Relaxed surfaces of Ba3NiO5 (I4/mcm)

Miller indices refer to the conventional cell with roughly a = 7.3 Å, c = 11.8 Å. A slab's termination, or an adsorbate's site, needn't be the most stable one. Unless it was free, the lattice is the bulk crystal's, which may come from another functional.

A (001) slab (12 Ba, 4 Ni and 20 O atoms, net moment 14 μB), relaxed in r2SCAN with the first 14 atoms held:
36
Lattice="7.2667 0 0 -0.051 7.2665 0 0 0 27.3903" pbc="T T F"
O 0 0 11.904
Ba 2.349 1.276 11.904
Ba 5.984 2.367 11.904
O 3.608 3.633 11.904
Ba 1.232 4.899 11.904
Ba 4.867 5.991 11.904
O 4.635 1.009 13.689
O 0.987 2.627 13.701
O 6.228 4.639 13.701
O 2.581 6.258 13.689
Ba 0 0 14.804
Ni 3.633 0 14.801
Ni -0.025 3.633 14.808
Ba 3.608 3.633 14.804
O 2.558 1.068 8.045
O 4.658 6.199 8.045
Ni 3.633 0 8.872
Ba 0 0 9.126
Ba 3.608 3.633 9.126
Ni -0.025 3.633 9.38
O 1.116 2.5 9.846
O 6.1 4.767 9.846
O 4.699 1.074 10.012
O 2.516 6.193 10.012
O 2.667 0.959 16.044
O 6.26 2.645 16.032
O 0.956 4.621 16.032
O 4.548 6.307 16.044
O 0 0 17.623
Ba 4.982 1.358 17.621
Ba 1.283 2.334 17.597
O 3.608 3.633 17.623
Ba 5.933 4.933 17.597
Ba 2.234 5.908 17.621
O 6.771 3.16 19.617
O 0.444 4.106 19.617

A (101) slab (24 Ba, 8 Ni and 40 O atoms, net moment 32 μB), relaxed in r2SCAN:
72
Lattice="7.7375 0 0 -0.9609 12.8568 0 0 0 28.1167" pbc="T T F"
O 6.643 12.705 8.132
O 6.166 7.316 8.417
O 3.013 0.859 8.511
Ba 0.611 2.262 8.907
Ba 3.963 8.811 8.967
O 1.198 8.658 9.16
O 5.63 2.391 9.255
Ni 3.882 2.045 9.449
Ni -0.554 8.334 9.429
O 2.954 3.628 9.612
Ba 0.868 11.496 9.601
Ba 5.462 5.103 9.756
O 6.258 9.881 9.816
Ba 4.935 12.332 9.806
Ba 1.574 5.841 9.945
O 3.264 10.67 10.548
O -0.048 4.172 10.71
O 3.843 7.151 10.845
O 0.582 0.826 11.045
O -0.483 7.414 11.034
O 3.914 1.244 11.123
Ba 6.149 2.326 12.095
Ba 1.739 8.764 12.067
O 4.742 4.594 12.258
O 0.372 11.015 12.257
Ni 3.837 6.192 12.445
Ba 2.302 2.958 12.478
Ba 5.726 9.388 12.518
Ni -0.522 12.599 12.517
O 2.053 5.891 12.62
O 5.431 12.319 12.629
Ba 2.857 12.304 12.961
Ba 7.248 5.846 13.055
O 4.644 6.96 13.86
O 1.218 0.419 13.999
O 0.024 8.284 14.017
O 4.326 1.831 14.099
O 3.131 9.696 14.118
O 7.442 3.155 14.257
Ba 4.839 4.269 15.062
Ba 0.531 10.668 15.156
O 2.296 4.224 15.496
O 5.695 10.653 15.488
Ba 6.36 0.728 15.599
Ba 2.047 7.157 15.639
Ni 3.91 10.373 15.6
Ni 0.512 3.924 15.672
O -0.392 5.522 15.859
O 3.017 11.957 15.86
Ba 2.61 1.351 16.05
Ba 5.938 7.79 16.022
O 0.435 8.871 16.994
O 4.832 2.701 17.082
O 3.767 9.29 17.072
O 0.506 2.965 17.272
O 4.397 5.943 17.407
O 0.125 12.302 17.569
Ba 2.775 4.274 18.172
O 5.829 0.235 18.301
Ba 6.19 10.64 18.31
Ba 6.625 5.013 18.361
O 1.395 6.487 18.505
Ba 2.52 11.476 18.515
Ni 4.903 1.781 18.688
Ni 0.468 8.07 18.667
O 6.457 7.725 18.862
O 3.151 1.457 18.957
Ba 0.386 1.304 19.15
Ba 3.738 7.854 19.21
O 1.336 9.257 19.606
O 5.921 2.8 19.7
O 4.482 10.267 19.985
